Relaxed structures from a DFT study of an adlayer of NH2 on Si-terminated CoSi2(111)

They can include metastable forms and reference structures, such as a clean host or a free molecule. Learned potentials proposed many of the starting structures, and made any amorphous part.

A slab (Co36H12N6Si72), relaxed in rev-vdW-DF2 with the first 54 atoms held:
126
Lattice="11.3475 0 0 -5.6737 9.8272 0 0 0 27.5" pbc="T T F"
Si 0 2.184 6
Si 3.783 2.184 6
Si 7.565 2.184 6
Si -1.891 5.46 6
Si 1.891 5.46 6
Si 5.674 5.46 6
Si -3.782 8.735 6
Si 0 8.735 6
Si 3.783 8.735 6
Co 1.891 1.092 6.772
Co 5.674 1.092 6.772
Co 9.456 1.092 6.772
Co 0 4.368 6.772
Co 3.783 4.368 6.772
Co 7.565 4.368 6.772
Co -1.891 7.643 6.772
Co 1.891 7.643 6.772
Co 5.674 7.643 6.772
Si 0 0 7.544
Si 3.783 0 7.544
Si 7.565 0 7.544
Si -1.891 3.276 7.544
Si 1.891 3.276 7.544
Si 5.674 3.276 7.544
Si -3.783 6.552 7.544
Si 0 6.552 7.544
Si 3.783 6.552 7.544
Si 1.891 1.092 9.088
Si 5.674 1.092 9.088
Si 9.456 1.092 9.088
Si 0 4.368 9.088
Si 3.783 4.368 9.088
Si 7.565 4.368 9.088
Si -1.891 7.643 9.088
Si 1.891 7.643 9.088
Si 5.674 7.643 9.088
Co 0 0 9.861
Co 3.783 0 9.861
Co 7.565 0 9.861
Co -1.891 3.276 9.861
Co 1.891 3.276 9.861
Co 5.674 3.276 9.861
Co -3.783 6.552 9.861
Co 0 6.552 9.861
Co 3.783 6.552 9.861
Si 0 2.184 10.633
Si 3.783 2.184 10.633
Si 7.565 2.184 10.633
Si -1.891 5.46 10.633
Si 1.891 5.46 10.633
Si 5.674 5.46 10.633
Si -3.782 8.735 10.633
Si 0 8.735 10.633
Si 3.783 8.735 10.633
Si 7.568 0.005 12.178
Si 11.343 0.003 12.175
Si 1.894 3.281 12.178
Si 5.669 3.278 12.175
Si 9.453 3.271 12.178
Si 3.779 6.547 12.178
Si -3.78 6.556 12.178
Si -0.005 6.554 12.175
Si -1.895 9.822 12.178
Co 0.009 2.189 12.948
Co 3.782 2.173 12.948
Co -1.891 5.449 12.948
Co 5.683 5.465 12.948
Co 0.009 8.74 12.948
Co 3.783 8.725 12.948
Co 7.551 2.191 12.964
Co 1.878 5.467 12.964
Co -3.796 8.743 12.964
Si 1.891 1.097 13.732
Si 5.669 1.089 13.732
Si 9.454 1.093 13.664
Si -0.004 4.365 13.732
Si 3.78 4.369 13.664
Si 7.565 4.373 13.732
Si -1.894 7.645 13.664
Si 1.891 7.648 13.732
Si 5.669 7.641 13.732
Si 3.809 2.148 15.22
Si 0.044 2.178 15.22
Si 7.524 2.208 15.24
Si -1.864 5.424 15.22
Si 1.85 5.484 15.24
Si 5.718 5.454 15.22
Si 0.044 8.729 15.22
Si 3.809 8.7 15.22
Si -3.824 8.759 15.24
Co 9.436 1.103 15.961
Co 3.762 4.379 15.961
Co -1.912 7.655 15.961
Co 1.862 1.116 16.114
Co 5.638 1.105 16.114
Co -0.035 4.38 16.114
Co 7.537 4.392 16.114
Co 1.863 7.668 16.114
Co 5.638 7.656 16.115
Si 7.611 0.03 16.591
Si 11.247 0.058 16.635
Si 9.454 3.221 16.592
Si 1.938 3.305 16.591
Si 5.573 3.333 16.636
Si 3.779 6.497 16.592
Si -3.737 6.581 16.592
Si -0.1 6.609 16.635
Si -1.894 9.772 16.592
N 6.515 0.505 17.94
N 2.819 0.656 17.94
N 0.844 3.782 17.941
N 8.496 3.933 17.94
N 6.515 7.054 17.941
N 2.822 7.212 17.94
H 3.218 1.463 18.428
H 0.344 3.035 18.43
H -2.45 4.741 18.425
H 6.015 6.302 18.425
H 3.225 8.021 18.422
H 0.342 9.583 18.428
H 2.28 0.075 18.584
H 6.748 1.262 18.585
H 7.958 3.355 18.586
H 1.078 4.54 18.584
H 2.284 6.635 18.588
H 6.746 7.809 18.588

A slab (Co36H12N6Si72), relaxed in rev-vdW-DF2 with the first 54 atoms held:
126
Lattice="11.3475 0 0 -5.6737 9.8272 0 0 0 27.5" pbc="T T F"
Si 0 2.184 6
Si 3.783 2.184 6
Si 7.565 2.184 6
Si -1.891 5.46 6
Si 1.891 5.46 6
Si 5.674 5.46 6
Si -3.782 8.735 6
Si 0 8.735 6
Si 3.783 8.735 6
Co 1.891 1.092 6.772
Co 5.674 1.092 6.772
Co 9.456 1.092 6.772
Co 0 4.368 6.772
Co 3.783 4.368 6.772
Co 7.565 4.368 6.772
Co -1.891 7.643 6.772
Co 1.891 7.643 6.772
Co 5.674 7.643 6.772
Si 0 0 7.544
Si 3.783 0 7.544
Si 7.565 0 7.544
Si -1.891 3.276 7.544
Si 1.891 3.276 7.544
Si 5.674 3.276 7.544
Si -3.783 6.552 7.544
Si 0 6.552 7.544
Si 3.783 6.552 7.544
Si 1.891 1.092 9.088
Si 5.674 1.092 9.088
Si 9.456 1.092 9.088
Si 0 4.368 9.088
Si 3.783 4.368 9.088
Si 7.565 4.368 9.088
Si -1.891 7.643 9.088
Si 1.891 7.643 9.088
Si 5.674 7.643 9.088
Co 0 0 9.861
Co 3.783 0 9.861
Co 7.565 0 9.861
Co -1.891 3.276 9.861
Co 1.891 3.276 9.861
Co 5.674 3.276 9.861
Co -3.783 6.552 9.861
Co 0 6.552 9.861
Co 3.783 6.552 9.861
Si 0 2.184 10.633
Si 3.783 2.184 10.633
Si 7.565 2.184 10.633
Si -1.891 5.46 10.633
Si 1.891 5.46 10.633
Si 5.674 5.46 10.633
Si -3.782 8.735 10.633
Si 0 8.735 10.633
Si 3.783 8.735 10.633
Si 1.907 3.282 12.179
Si 5.687 3.278 12.182
Si 9.453 3.271 12.181
Si -3.765 6.537 12.178
Si 3.791 6.54 12.184
Si 0.008 6.553 12.189
Si -1.884 9.813 12.181
Si 1.905 9.825 12.189
Si 5.674 9.819 12.174
Co 0.01 2.187 12.917
Co 3.801 2.171 12.936
Co -3.789 8.718 12.932
Co 3.793 8.717 12.943
Co 7.556 2.185 12.97
Co -1.879 5.442 12.965
Co 1.895 5.465 12.971
Co 5.696 5.461 12.951
Co 0.016 8.745 12.962
Si 1.897 1.085 13.662
Si 9.463 1.091 13.666
Si 0.01 4.36 13.733
Si 3.792 4.365 13.668
Si 7.575 4.37 13.748
Si -1.882 7.637 13.67
Si 1.889 7.647 13.742
Si 5.678 7.636 13.735
Si 5.676 1.085 13.759
Si 0.039 2.171 15.186
Si 3.82 2.15 15.217
Si 5.722 5.457 15.232
Si -3.81 8.738 15.21
Si 3.827 8.702 15.22
Si 7.535 2.202 15.252
Si -1.834 5.426 15.261
Si 1.844 5.475 15.269
Si 0.005 8.744 15.274
Co 1.893 1.09 15.967
Co 9.446 1.091 15.96
Co 3.756 4.383 15.959
Co -1.902 7.648 15.951
Co -0.014 4.335 16.087
Co 7.54 4.389 16.123
Co 1.867 7.688 16.076
Co 5.647 7.66 16.115
Co 5.639 1.126 16.163
Si 7.619 0.028 16.604
Si -0.022 0.086 16.617
Si 9.465 3.208 16.599
Si 5.564 3.345 16.646
Si 3.773 6.509 16.598
Si -3.727 6.587 16.61
Si -1.984 9.801 16.645
Si 1.98 3.219 16.651
Si -0.064 6.575 16.742
N 0.821 3.766 17.909
N 8.489 3.901 17.95
N 6.538 7.146 17.937
N 2.792 7.244 17.907
N 6.549 0.529 17.961
H 0.346 3.019 18.426
H 3.203 8.041 18.401
H 0.303 9.663 18.449
H 1.021 4.566 18.518
H -2.512 4.717 18.458
H 6.028 6.453 18.49
H 2.15 6.717 18.513
H -4.516 7.938 18.513
H 6.803 1.287 18.596
H 7.954 3.299 18.578
N 0.027 6.519 18.555
H -0.71 5.937 18.967
H -0.09 7.451 18.965

A slab (Co36H18N9Si72), relaxed in rev-vdW-DF2 with the first 54 atoms held:
135
Lattice="11.3475 0 0 -5.6737 9.8272 0 0 0 27.5" pbc="T T F"
Si 0 2.184 6
Si 3.783 2.184 6
Si 7.565 2.184 6
Si -1.891 5.46 6
Si 1.891 5.46 6
Si 5.674 5.46 6
Si -3.782 8.735 6
Si 0 8.735 6
Si 3.783 8.735 6
Co 1.891 1.092 6.772
Co 5.674 1.092 6.772
Co 9.456 1.092 6.772
Co 0 4.368 6.772
Co 3.783 4.368 6.772
Co 7.565 4.368 6.772
Co -1.891 7.643 6.772
Co 1.891 7.643 6.772
Co 5.674 7.643 6.772
Si 0 0 7.544
Si 3.783 0 7.544
Si 7.565 0 7.544
Si -1.891 3.276 7.544
Si 1.891 3.276 7.544
Si 5.674 3.276 7.544
Si -3.783 6.552 7.544
Si 0 6.552 7.544
Si 3.783 6.552 7.544
Si 1.891 1.092 9.088
Si 5.674 1.092 9.088
Si 9.456 1.092 9.088
Si 0 4.368 9.088
Si 3.783 4.368 9.088
Si 7.565 4.368 9.088
Si -1.891 7.643 9.088
Si 1.891 7.643 9.088
Si 5.674 7.643 9.088
Co 0 0 9.861
Co 3.783 0 9.861
Co 7.565 0 9.861
Co -1.891 3.276 9.861
Co 1.891 3.276 9.861
Co 5.674 3.276 9.861
Co -3.783 6.552 9.861
Co 0 6.552 9.861
Co 3.783 6.552 9.861
Si 0 2.184 10.633
Si 3.783 2.184 10.633
Si 7.565 2.184 10.633
Si -1.891 5.46 10.633
Si 1.891 5.46 10.633
Si 5.674 5.46 10.633
Si -3.782 8.735 10.633
Si 0 8.735 10.633
Si 3.783 8.735 10.633
Si 0.021 0.011 12.142
Si 3.796 0.014 12.142
Si 7.588 0.014 12.135
Si -1.869 3.289 12.135
Si 1.912 3.287 12.142
Si 5.688 3.29 12.142
Si -3.769 6.566 12.142
Si 0.022 6.565 12.135
Si 3.804 6.563 12.142
Co 0.018 2.206 13.025
Co 3.795 2.207 13.024
Co 7.583 2.213 13.003
Co -1.873 5.488 13.003
Co 1.909 5.482 13.025
Co 5.686 5.483 13.024
Co -3.77 8.759 13.025
Co 0.018 8.764 13.003
Co 3.801 8.758 13.025
Si 5.687 1.106 13.537
Si 9.468 1.105 13.538
Si 0.012 4.38 13.537
Si 7.578 4.382 13.537
Si -1.878 7.658 13.538
Si 1.904 7.656 13.537
Si 1.905 1.098 13.565
Si 3.796 4.374 13.565
Si 5.688 7.65 13.566
Si 0.022 1.342 15.307
Si 7.58 1.34 15.278
Si 3.809 1.352 15.323
Si -1.877 4.615 15.278
Si 1.913 4.617 15.307
Si 5.699 4.628 15.323
Si -3.757 7.903 15.324
Si 0.015 7.891 15.278
Si 3.804 7.893 15.307
Co 1.918 0.236 15.647
Co 5.699 0.23 15.596
Co 9.468 0.232 15.599
Co 0.012 3.508 15.598
Co 3.808 3.512 15.646
Co 7.589 3.506 15.596
Co -1.867 6.782 15.596
Co 1.903 6.783 15.598
Co 5.7 6.788 15.648
Si 5.725 2.437 16.634
Si 9.439 2.382 16.622
Si 1.899 2.454 16.638
Si -0.016 5.657 16.622
Si 3.79 5.73 16.639
Si 7.617 5.713 16.635
Si 1.874 8.933 16.622
Si -1.839 8.989 16.634
Si 5.681 9.006 16.639
N 9.365 2.29 18.379
N 5.872 2.51 18.378
N 1.835 2.628 18.391
N -0.091 5.562 18.379
N 7.765 5.787 18.379
N 3.725 5.902 18.392
N 1.798 8.838 18.379
N -1.69 9.063 18.379
N 5.617 9.186 18.392
H 6.84 2.399 18.705
H -2.614 5.674 18.705
H -0.721 8.95 18.703
H 9.956 1.54 18.758
H 1.085 2.075 18.819
H 0.499 4.809 18.757
H 2.975 5.349 18.819
H 2.388 8.085 18.757
H 4.859 8.644 18.82
H 5.253 1.889 18.906
H 2.712 2.396 18.866
H -1.784 3.168 18.868
H 7.146 5.165 18.907
H 4.601 5.674 18.868
H 0.109 6.438 18.871
H -2.309 8.443 18.907
H -4.858 8.947 18.87
H 1.996 9.714 18.871

A slab (Co36H18N9Si72), relaxed in rev-vdW-DF2 with the first 54 atoms held:
135
Lattice="11.3475 0 0 -5.6737 9.8272 0 0 0 27.5" pbc="T T F"
Si 0 2.184 6
Si 3.783 2.184 6
Si 7.565 2.184 6
Si -1.891 5.46 6
Si 1.891 5.46 6
Si 5.674 5.46 6
Si -3.782 8.735 6
Si 0 8.735 6
Si 3.783 8.735 6
Co 1.891 1.092 6.772
Co 5.674 1.092 6.772
Co 9.456 1.092 6.772
Co 0 4.368 6.772
Co 3.783 4.368 6.772
Co 7.565 4.368 6.772
Co -1.891 7.643 6.772
Co 1.891 7.643 6.772
Co 5.674 7.643 6.772
Si 0 0 7.544
Si 3.783 0 7.544
Si 7.565 0 7.544
Si -1.891 3.276 7.544
Si 1.891 3.276 7.544
Si 5.674 3.276 7.544
Si -3.783 6.552 7.544
Si 0 6.552 7.544
Si 3.783 6.552 7.544
Si 1.891 1.092 9.088
Si 5.674 1.092 9.088
Si 9.456 1.092 9.088
Si 0 4.368 9.088
Si 3.783 4.368 9.088
Si 7.565 4.368 9.088
Si -1.891 7.643 9.088
Si 1.891 7.643 9.088
Si 5.674 7.643 9.088
Co 0 0 9.861
Co 3.783 0 9.861
Co 7.565 0 9.861
Co -1.891 3.276 9.861
Co 1.891 3.276 9.861
Co 5.674 3.276 9.861
Co -3.783 6.552 9.861
Co 0 6.552 9.861
Co 3.783 6.552 9.861
Si 0 2.184 10.633
Si 3.783 2.184 10.633
Si 7.565 2.184 10.633
Si -1.891 5.46 10.633
Si 1.891 5.46 10.633
Si 5.674 5.46 10.633
Si -3.782 8.735 10.633
Si 0 8.735 10.633
Si 3.783 8.735 10.633
Si 0.019 0.01 12.138
Si 3.801 0.015 12.14
Si 7.585 0.015 12.14
Si -1.873 3.29 12.14
Si 1.911 3.291 12.14
Si 5.693 3.286 12.138
Si -3.763 6.566 12.14
Si 0.019 6.561 12.138
Si 3.801 6.566 12.14
Co 0.016 2.208 13.007
Co 3.802 2.21 13.023
Co 7.578 2.209 13.023
Co -1.872 5.485 13.022
Co 1.904 5.485 13.023
Co 5.69 5.484 13.007
Co -3.77 8.761 13.023
Co 0.016 8.76 13.007
Co 3.802 8.761 13.023
Si 1.904 1.106 13.54
Si 9.471 1.106 13.54
Si 3.797 4.382 13.54
Si 7.578 4.382 13.54
Si -1.876 7.658 13.54
Si 1.904 7.658 13.54
Si 5.687 1.097 13.557
Si 0.013 4.372 13.558
Si 5.687 7.648 13.557
Si 3.81 1.343 15.302
Si 7.581 1.34 15.301
Si 0.023 1.36 15.3
Si -1.864 4.618 15.302
Si 1.907 4.617 15.302
Si 5.697 4.636 15.3
Si -3.767 7.893 15.301
Si 0.022 7.912 15.3
Si 3.81 7.894 15.302
Co 1.913 0.236 15.605
Co 5.695 0.243 15.637
Co 9.48 0.237 15.605
Co 0.021 3.519 15.638
Co 3.806 3.513 15.606
Co 7.587 3.511 15.604
Co -1.869 6.789 15.605
Co 1.912 6.787 15.605
Co 5.695 6.795 15.638
Si 1.953 2.394 16.63
Si 9.432 2.393 16.63
Si 5.693 2.469 16.627
Si 0.018 5.746 16.627
Si 3.758 5.669 16.631
Si 7.626 5.669 16.63
Si -1.915 8.945 16.63
Si 1.951 8.945 16.63
Si 5.694 9.021 16.628
N 2.118 2.358 18.383
N 9.281 2.352 18.383
N 5.695 2.672 18.37
N 3.603 5.637 18.384
N 7.786 5.624 18.383
N 0.019 5.949 18.371
N -2.065 8.903 18.383
N 2.115 8.91 18.383
N 5.705 9.223 18.371
H 7.98 0 18.801
H 4.846 2.345 18.843
H 6.533 2.328 18.847
H 2.296 3.277 18.803
H 9.099 3.267 18.808
H -0.824 5.611 18.845
H 0.863 5.613 18.845
H -3.39 6.54 18.81
H 3.415 6.555 18.802
H -4.793 8.89 18.838
H -2.235 9.819 18.811
H 1.355 1.883 18.874
H 10.051 1.879 18.867
H 7.021 5.142 18.866
H 4.372 5.171 18.874
H -1.302 8.418 18.865
H 1.346 8.445 18.874
H 4.867 8.885 18.852

A slab (Co36H18N9Si72), relaxed in rev-vdW-DF2 with the first 54 atoms held:
135
Lattice="11.3475 0 0 -5.6737 9.8272 0 0 0 27.5" pbc="T T F"
Si 0 2.184 6
Si 3.783 2.184 6
Si 7.565 2.184 6
Si -1.891 5.46 6
Si 1.891 5.46 6
Si 5.674 5.46 6
Si -3.782 8.735 6
Si 0 8.735 6
Si 3.783 8.735 6
Co 1.891 1.092 6.772
Co 5.674 1.092 6.772
Co 9.456 1.092 6.772
Co 0 4.368 6.772
Co 3.783 4.368 6.772
Co 7.565 4.368 6.772
Co -1.891 7.643 6.772
Co 1.891 7.643 6.772
Co 5.674 7.643 6.772
Si 0 0 7.544
Si 3.783 0 7.544
Si 7.565 0 7.544
Si -1.891 3.276 7.544
Si 1.891 3.276 7.544
Si 5.674 3.276 7.544
Si -3.783 6.552 7.544
Si 0 6.552 7.544
Si 3.783 6.552 7.544
Si 1.891 1.092 9.088
Si 5.674 1.092 9.088
Si 9.456 1.092 9.088
Si 0 4.368 9.088
Si 3.783 4.368 9.088
Si 7.565 4.368 9.088
Si -1.891 7.643 9.088
Si 1.891 7.643 9.088
Si 5.674 7.643 9.088
Co 0 0 9.861
Co 3.783 0 9.861
Co 7.565 0 9.861
Co -1.891 3.276 9.861
Co 1.891 3.276 9.861
Co 5.674 3.276 9.861
Co -3.783 6.552 9.861
Co 0 6.552 9.861
Co 3.783 6.552 9.861
Si 0 2.184 10.633
Si 3.783 2.184 10.633
Si 7.565 2.184 10.633
Si -1.891 5.46 10.633
Si 1.891 5.46 10.633
Si 5.674 5.46 10.633
Si -3.782 8.735 10.633
Si 0 8.735 10.633
Si 3.783 8.735 10.633
Si -1.881 3.265 12.181
Si 1.906 3.272 12.181
Si 5.684 3.269 12.182
Si -3.768 6.548 12.181
Si 0.011 6.545 12.182
Si 3.793 6.54 12.181
Si -5.663 9.821 12.182
Si -1.881 9.816 12.181
Si 1.906 9.824 12.181
Co 0.023 2.183 12.945
Co 3.795 2.164 12.946
Co -1.879 5.44 12.946
Co 5.696 5.459 12.945
Co 0.023 8.734 12.945
Co 3.795 8.716 12.946
Co 7.566 2.183 12.961
Co 1.892 5.459 12.961
Co -3.782 8.735 12.961
Si 9.469 1.085 13.643
Si 3.795 4.361 13.642
Si -1.879 7.636 13.642
Si 1.899 1.093 13.73
Si 5.677 1.084 13.731
Si 0.003 4.36 13.731
Si 7.573 4.369 13.73
Si 1.899 7.644 13.73
Si 5.677 7.635 13.731
Si 0.04 2.154 15.239
Si 3.828 2.163 15.24
Si 7.512 2.214 15.249
Si -1.845 5.439 15.24
Si 5.714 5.43 15.239
Si 1.839 5.49 15.249
Si 0.04 8.706 15.239
Si 3.828 8.714 15.24
Si -3.835 8.765 15.249
Co 9.43 1.107 15.911
Co 3.756 4.383 15.911
Co -1.918 7.659 15.911
Co 1.87 1.119 16.074
Co 5.64 1.096 16.075
Co -0.034 4.371 16.075
Co 7.544 4.395 16.074
Co 5.64 7.647 16.075
Co 1.87 7.671 16.074
Si 7.611 0.035 16.583
Si 9.449 3.219 16.586
Si 1.937 3.311 16.583
Si 3.775 6.494 16.586
Si -3.736 6.587 16.583
Si -1.899 9.77 16.586
Si 11.258 0.049 16.743
Si 5.584 3.325 16.743
Si -0.089 6.601 16.743
N 6.498 0.534 17.906
N 2.781 0.657 17.905
N 0.825 3.809 17.906
N 8.455 3.933 17.906
N 6.498 7.085 17.906
N 2.781 7.209 17.905
H 3.142 1.468 18.413
H 0.304 3.088 18.411
H -2.531 4.744 18.413
H 5.976 6.363 18.41
H 3.143 8.021 18.412
H 0.303 9.64 18.41
H 2.15 0.108 18.501
H 6.662 1.35 18.507
H 7.825 3.384 18.502
H 0.989 4.626 18.506
H 2.151 6.66 18.502
H 6.662 7.9 18.508
N 5.678 3.268 18.561
N 0.004 6.543 18.561
N -5.669 9.819 18.561
H -0.004 0.93 18.977
H 4.878 2.774 18.971
H 5.671 4.206 18.977
H -0.796 6.048 18.971
H -0.004 7.481 18.977
H 4.879 9.324 18.972

A slab (Co36H18N9Si72), relaxed in rev-vdW-DF2 with the first 54 atoms held:
135
Lattice="11.3475 0 0 -5.6737 9.8272 0 0 0 27.5" pbc="T T F"
Si 0 2.184 6
Si 3.783 2.184 6
Si 7.565 2.184 6
Si -1.891 5.46 6
Si 1.891 5.46 6
Si 5.674 5.46 6
Si -3.782 8.735 6
Si 0 8.735 6
Si 3.783 8.735 6
Co 1.891 1.092 6.772
Co 5.674 1.092 6.772
Co 9.456 1.092 6.772
Co 0 4.368 6.772
Co 3.783 4.368 6.772
Co 7.565 4.368 6.772
Co -1.891 7.643 6.772
Co 1.891 7.643 6.772
Co 5.674 7.643 6.772
Si 0 0 7.544
Si 3.783 0 7.544
Si 7.565 0 7.544
Si -1.891 3.276 7.544
Si 1.891 3.276 7.544
Si 5.674 3.276 7.544
Si -3.783 6.552 7.544
Si 0 6.552 7.544
Si 3.783 6.552 7.544
Si 1.891 1.092 9.088
Si 5.674 1.092 9.088
Si 9.456 1.092 9.088
Si 0 4.368 9.088
Si 3.783 4.368 9.088
Si 7.565 4.368 9.088
Si -1.891 7.643 9.088
Si 1.891 7.643 9.088
Si 5.674 7.643 9.088
Co 0 0 9.861
Co 3.783 0 9.861
Co 7.565 0 9.861
Co -1.891 3.276 9.861
Co 1.891 3.276 9.861
Co 5.674 3.276 9.861
Co -3.783 6.552 9.861
Co 0 6.552 9.861
Co 3.783 6.552 9.861
Si 0 2.184 10.633
Si 3.783 2.184 10.633
Si 7.565 2.184 10.633
Si -1.891 5.46 10.633
Si 1.891 5.46 10.633
Si 5.674 5.46 10.633
Si -3.782 8.735 10.633
Si 0 8.735 10.633
Si 3.783 8.735 10.633
Si 0.019 0.012 12.139
Si 3.798 0.017 12.14
Si 7.585 0.012 12.139
Si -1.872 3.291 12.14
Si 1.911 3.289 12.139
Si 5.693 3.286 12.14
Si -3.764 6.564 12.14
Si 0.02 6.562 12.136
Si 3.804 6.566 12.141
Co 0.02 2.21 13.016
Co 3.798 2.21 13.023
Co 7.578 2.206 13.015
Co -1.874 5.485 13.022
Co 1.904 5.485 13.018
Co 5.694 5.482 13.017
Co -3.773 8.762 13.02
Co 0.018 8.761 13.003
Co 3.802 8.759 13.024
Si 9.471 1.107 13.534
Si 3.796 4.383 13.538
Si -1.878 7.661 13.526
Si 1.905 7.655 13.543
Si 1.904 1.102 13.555
Si 5.684 1.099 13.554
Si 0.013 4.376 13.554
Si 7.579 4.375 13.552
Si 5.688 7.648 13.56
Si 3.8 1.343 15.31
Si 7.572 1.334 15.294
Si 0.014 1.36 15.305
Si -1.873 4.611 15.301
Si 1.912 4.621 15.301
Si 5.705 4.627 15.308
Si -3.758 7.906 15.305
Si 0.029 7.899 15.289
Si 3.816 7.885 15.307
Co 1.903 0.242 15.633
Co 5.68 0.236 15.628
Co 9.474 0.229 15.589
Co 0.026 3.524 15.635
Co 3.811 3.514 15.598
Co 7.595 3.499 15.623
Co -1.867 6.783 15.576
Co 1.914 6.792 15.612
Co 5.705 6.785 15.64
Si 1.953 2.404 16.642
Si 9.443 2.375 16.634
Si 5.69 2.463 16.632
Si -0.022 5.695 16.627
Si 3.758 5.667 16.633
Si 7.61 5.728 16.628
Si -1.847 8.927 16.63
Si 1.943 8.962 16.623
Si 5.68 9.01 16.632
N 9.398 2.237 18.39
N 2.146 2.44 18.387
N 5.657 2.662 18.371
N 3.605 5.611 18.384
N -0.166 5.794 18.377
N 7.761 5.87 18.373
N -1.788 8.779 18.386
N 2.065 9.016 18.38
N 5.582 9.18 18.381
H 8.051 0.108 18.719
H 10.127 1.606 18.745
H -2.656 5.61 18.722
H -0.433 6.731 18.703
H -2.505 8.139 18.749
H 4.791 2.369 18.832
H 2.351 3.374 18.762
H 3.341 6.499 18.821
H 4.691 8.852 18.77
H 1.405 1.987 18.927
H 6.484 2.342 18.881
H 9.455 3.129 18.891
H 4.389 5.178 18.88
H 7.04 5.39 18.918
H 0.654 5.471 18.898
H -4.994 8.75 18.9
H 1.195 8.765 18.862
H -1.839 9.669 18.892

A slab (Co36H22N11Si72), relaxed in rev-vdW-DF2 with the first 54 atoms held:
141
Lattice="11.3475 0 0 -5.6737 9.8272 0 0 0 27.5" pbc="T T F"
Si 0 2.184 6
Si 3.783 2.184 6
Si 7.565 2.184 6
Si -1.891 5.46 6
Si 1.891 5.46 6
Si 5.674 5.46 6
Si -3.782 8.735 6
Si 0 8.735 6
Si 3.783 8.735 6
Co 1.891 1.092 6.772
Co 5.674 1.092 6.772
Co 9.456 1.092 6.772
Co 0 4.368 6.772
Co 3.783 4.368 6.772
Co 7.565 4.368 6.772
Co -1.891 7.643 6.772
Co 1.891 7.643 6.772
Co 5.674 7.643 6.772
Si 0 0 7.544
Si 3.783 0 7.544
Si 7.565 0 7.544
Si -1.891 3.276 7.544
Si 1.891 3.276 7.544
Si 5.674 3.276 7.544
Si -3.783 6.552 7.544
Si 0 6.552 7.544
Si 3.783 6.552 7.544
Si 1.891 1.092 9.088
Si 5.674 1.092 9.088
Si 9.456 1.092 9.088
Si 0 4.368 9.088
Si 3.783 4.368 9.088
Si 7.565 4.368 9.088
Si -1.891 7.643 9.088
Si 1.891 7.643 9.088
Si 5.674 7.643 9.088
Co 0 0 9.861
Co 3.783 0 9.861
Co 7.565 0 9.861
Co -1.891 3.276 9.861
Co 1.891 3.276 9.861
Co 5.674 3.276 9.861
Co -3.783 6.552 9.861
Co 0 6.552 9.861
Co 3.783 6.552 9.861
Si 0 2.184 10.633
Si 3.783 2.184 10.633
Si 7.565 2.184 10.633
Si -1.891 5.46 10.633
Si 1.891 5.46 10.633
Si 5.674 5.46 10.633
Si -3.782 8.735 10.633
Si 0 8.735 10.633
Si 3.783 8.735 10.633
Si 0.029 0.018 12.134
Si 3.797 0.024 12.144
Si 7.571 0.022 12.13
Si -1.859 3.308 12.148
Si 5.683 3.291 12.133
Si 0.009 6.548 12.137
Si 3.784 6.549 12.128
Si -3.76 6.566 12.139
Si 1.918 3.288 12.151
Co 0.037 2.21 13.009
Co 7.577 2.227 13.005
Co 1.89 5.469 13.046
Co 5.672 5.484 13.008
Co -3.765 8.78 13.019
Co 0.003 8.758 12.999
Co 3.789 8.769 12.983
Co 3.814 2.203 13.056
Co -1.867 5.501 13.054
Si 9.478 1.118 13.486
Si 7.579 4.399 13.516
Si 1.9 7.652 13.489
Si 5.68 7.66 13.497
Si 1.913 1.106 13.605
Si 5.713 1.086 13.574
Si -0.004 4.356 13.63
Si 3.784 4.373 13.566
Si -1.893 7.664 13.562
Si 3.839 1.301 15.225
Si 7.581 1.353 15.23
Si -3.821 7.93 15.236
Si 0.013 7.918 15.204
Si 3.815 7.887 15.211
Si 0.046 1.361 15.259
Si 1.915 4.595 15.303
Si 5.672 4.624 15.251
Si -1.852 4.681 15.356
Co 9.488 0.236 15.514
Co 1.906 6.782 15.545
Co 7.609 3.539 15.565
Co 5.684 6.785 15.564
Co 3.793 3.47 15.677
Co -1.917 6.868 15.696
Co 1.951 0.263 15.767
Co 5.758 0.255 15.756
Co -0.021 3.535 15.814
Si 2.023 8.92 16.53
Si 9.371 2.349 16.565
Si 5.749 2.515 16.564
Si 3.802 5.743 16.588
Si 7.5 5.677 16.606
Si 0.033 5.853 16.588
Si 5.644 9.025 16.59
Si 2.397 2.182 17.122
Si -2.3 8.707 17.096
N -0.731 9.528 17.514
N 0.83 2.989 17.569
H -0.072 8.92 18.032
H 4.796 0.512 18.131
H 0.216 2.35 18.093
H 0.924 3.847 18.145
N 9.287 2.075 18.316
N 5.89 2.524 18.34
N 3.841 5.954 18.346
N 1.978 8.731 18.296
N 5.458 9.133 18.343
N 7.278 5.589 18.364
N 0.183 5.811 18.36
H 9.829 1.264 18.645
H 6.828 2.197 18.613
H 2.577 7.948 18.595
N 3.019 1.893 18.749
H 5.806 3.488 18.687
H 4.791 5.837 18.723
H 0.742 6.579 18.744
H 4.683 8.546 18.673
H 7.877 4.914 18.846
H 7.378 6.513 18.807
N -2.952 8.425 18.75
H -5.031 8.82 18.819
H 2.222 9.572 18.829
H 4.003 2.12 18.945
H 3.195 5.355 18.869
H -0.707 5.765 18.863
H 9.4 2.866 18.954
H -2.972 9.35 19.209
H -2.315 7.844 19.306
H 2.416 2.154 19.529
